Relaxed structures from a DFT study of the aqueous cleavage of the Si-O bond of Si(OH)3-OSi(OH)3 (a cluster model of SiO2) by H3PO4; 3 further explicit waters

They can include metastable forms and fragments. Learned potentials proposed many of the starting structures.

The reactants' complex (15 H, 14 O, 1 P and 2 Si atoms, singlet), relaxed in B3LYP-D4 in a continuum of water:
32
pbc="F F F"
O -2.235 -1.809 1.332
Si -1.736 -1.858 -0.215
O -0.095 -1.99 -0.189
O -2.473 -3.08 -1
O -2.13 -0.517 -1.054
Si -1.865 1.09 -1.191
O -2.084 1.839 0.234
O -0.336 1.325 -1.741
O -2.86 1.749 -2.301
O 1.302 -0.629 1.626
P 0.527 0.528 2.409
O 1.133 1.865 2.07
O 0.911 0.286 3.942
O -0.955 0.379 2.185
O 3.081 0.136 -0.456
O 1.204 -0.813 -2.213
O 1.646 2.312 -0.32
H -1.818 -1.066 1.841
H 0.398 -1.7 -1.004
H -2.386 -3.983 -0.66
H -1.688 1.387 1.026
H 0.183 0.538 -2.065
H -3.808 1.803 -2.108
H 0.746 -1.169 0.991
H 1.391 2.178 0.703
H 0.538 -0.527 4.326
H 4.047 0.083 -0.386
H 2.714 -0.223 0.38
H 2.038 -0.548 -1.759
H 1.453 -1.205 -3.064
H 2.32 1.577 -0.48
H 0.837 2.041 -0.858

The products' complex (15 H, 14 O, 1 P and 2 Si atoms, singlet), relaxed in B3LYP-D4 in a continuum of water:
32
pbc="F F F"
O 3.126 0.088 -2.445
Si 2.18 1.411 -2.522
O 2.349 2.382 -1.194
O 2.665 2.329 -3.784
O 0.599 1.058 -2.628
Si 0.474 0.721 1.444
O 0.94 2.236 1.118
O -0.244 0.682 2.913
O 1.669 -0.363 1.349
O -2.815 -0.41 -0.781
P -1.378 -0.877 -0.408
O -1.454 -2.094 0.578
O -0.576 -1.215 -1.613
O -0.758 0.317 0.41
O -2.328 -1.197 2.894
O 2.002 -1.808 -0.889
O -4.247 0.03 1.303
H 2.282 -2.735 -0.834
H 3.233 2.723 -0.988
H 2.735 1.917 -4.659
H 1.463 2.368 0.287
H 0.259 0.895 3.714
H 1.833 -0.92 0.541
H -2.445 -1.77 3.667
H -3.439 -0.223 0.018
H 0.224 0.207 -2.296
H 2.816 -0.671 -1.887
H -1.82 -1.874 1.495
H -1.63 -0.545 3.129
H -3.7 -0.406 1.998
H 1.076 -1.81 -1.229
H -5.093 -0.446 1.3

An intermediate (15 H, 14 O, 1 P and 2 Si atoms, singlet), relaxed in B3LYP-D4 in a continuum of water:
32
pbc="F F F"
O -2.354 -0.757 -1.626
Si -2.287 0.282 -0.382
O -3.552 1.31 -0.492
O -2.307 -0.594 1.017
O -0.973 1.239 -0.343
Si 0.648 1.065 -0.098
O 1.692 2.078 -0.884
O 0.38 2.498 1.271
O 1.187 0.161 1.175
O -0.152 -2.242 -2.315
P 1.021 -1.65 -1.614
O 2.359 -1.767 -2.423
O 1.31 -2.362 -0.232
O 0.838 -0.144 -1.33
O -0.806 -2.923 1.121
O -1.496 1.38 2.837
O 3.661 0.491 -2.242
H -2.239 1.954 3.089
H -4.442 0.945 -0.603
H -2.081 -0.056 1.811
H 1.853 2.96 -0.519
H 1.156 2.707 1.817
H 1.449 -0.75 0.955
H -1.343 -3.633 0.735
H -1.113 1.083 3.679
H 0.466 -2.639 0.281
H -1.587 -1.335 -1.872
H -1.381 -2.12 1.098
H -0.327 2.191 1.909
H 4.447 0.45 -1.675
H 2.931 -0.925 -2.364
H 3.044 1.104 -1.783

An intermediate (15 H, 14 O, 1 P and 2 Si atoms, singlet), relaxed in B3LYP-D4 in a continuum of water:
32
pbc="F F F"
O -3.066 -0.182 0.358
Si -2.551 -0.578 -1.128
O -3.618 -1.575 -1.865
O -2.47 0.855 -1.964
O -1.15 -1.386 -1.146
Si 0.422 -1.261 -0.596
O 0.768 -2.926 -0.883
O 1.746 -0.802 -1.546
O 0.655 -1.348 1.086
O -0.034 2.273 1.448
P 0.252 2.018 -0.086
O 1.559 2.662 -0.44
O -0.911 2.724 -0.892
O 0.13 0.528 -0.347
O -1.245 0.118 2.343
O 3.366 0.889 -0.426
O 2.915 0.024 1.95
H -2.434 -0.063 1.111
H -4.525 -1.265 -2.007
H -2.318 0.818 -2.921
H -0.002 -3.508 -0.822
H 2.183 -1.567 -1.953
H 0.823 -2.257 1.381
H -0.557 1.536 1.887
H 2.725 1.704 -0.454
H -1.553 2.083 -1.316
H -1.454 -0.073 3.27
H -0.537 -0.516 2.062
H 2.84 0.187 -0.943
H 3.304 0.57 0.552
H 2.67 0.76 2.533
H 2.068 -0.444 1.752

An intermediate (15 H, 14 O, 1 P and 2 Si atoms, singlet), relaxed in B3LYP-D4 in a continuum of water:
32
pbc="F F F"
O -0.643 3.314 -0.909
Si -0.119 1.767 -1.005
O -0.495 1.151 -2.443
O 1.468 1.756 -0.686
O -0.936 0.961 0.228
Si -1.042 -0.868 0.773
O -2.631 -0.756 0.325
O -0.488 -0.304 2.245
O -1.069 -2.551 1.193
O 2.653 -1.33 -0.17
P 1.368 -2.084 -0.665
O 1.154 -3.331 0.269
O 1.516 -2.448 -2.094
O 0.152 -1.129 -0.395
O 2.119 0.495 1.653
O 1.071 -0.427 -3.844
O -2.493 2.354 1.703
H -1.487 3.554 -1.319
H 0.123 0.543 -2.949
H 1.778 1.402 0.18
H -3.126 -1.583 0.423
H -0.426 -0.981 2.936
H -1.553 -2.832 1.982
H 2.533 -0.703 0.607
H 0.274 -3.245 0.773
H 1.92 0.005 -4.028
H 2.724 0.786 2.352
H 1.254 0.296 2.079
H -3.274 2.655 1.21
H 1.291 -1.187 -3.249
H -2.069 3.168 2.021
H -1.549 1.55 0.804
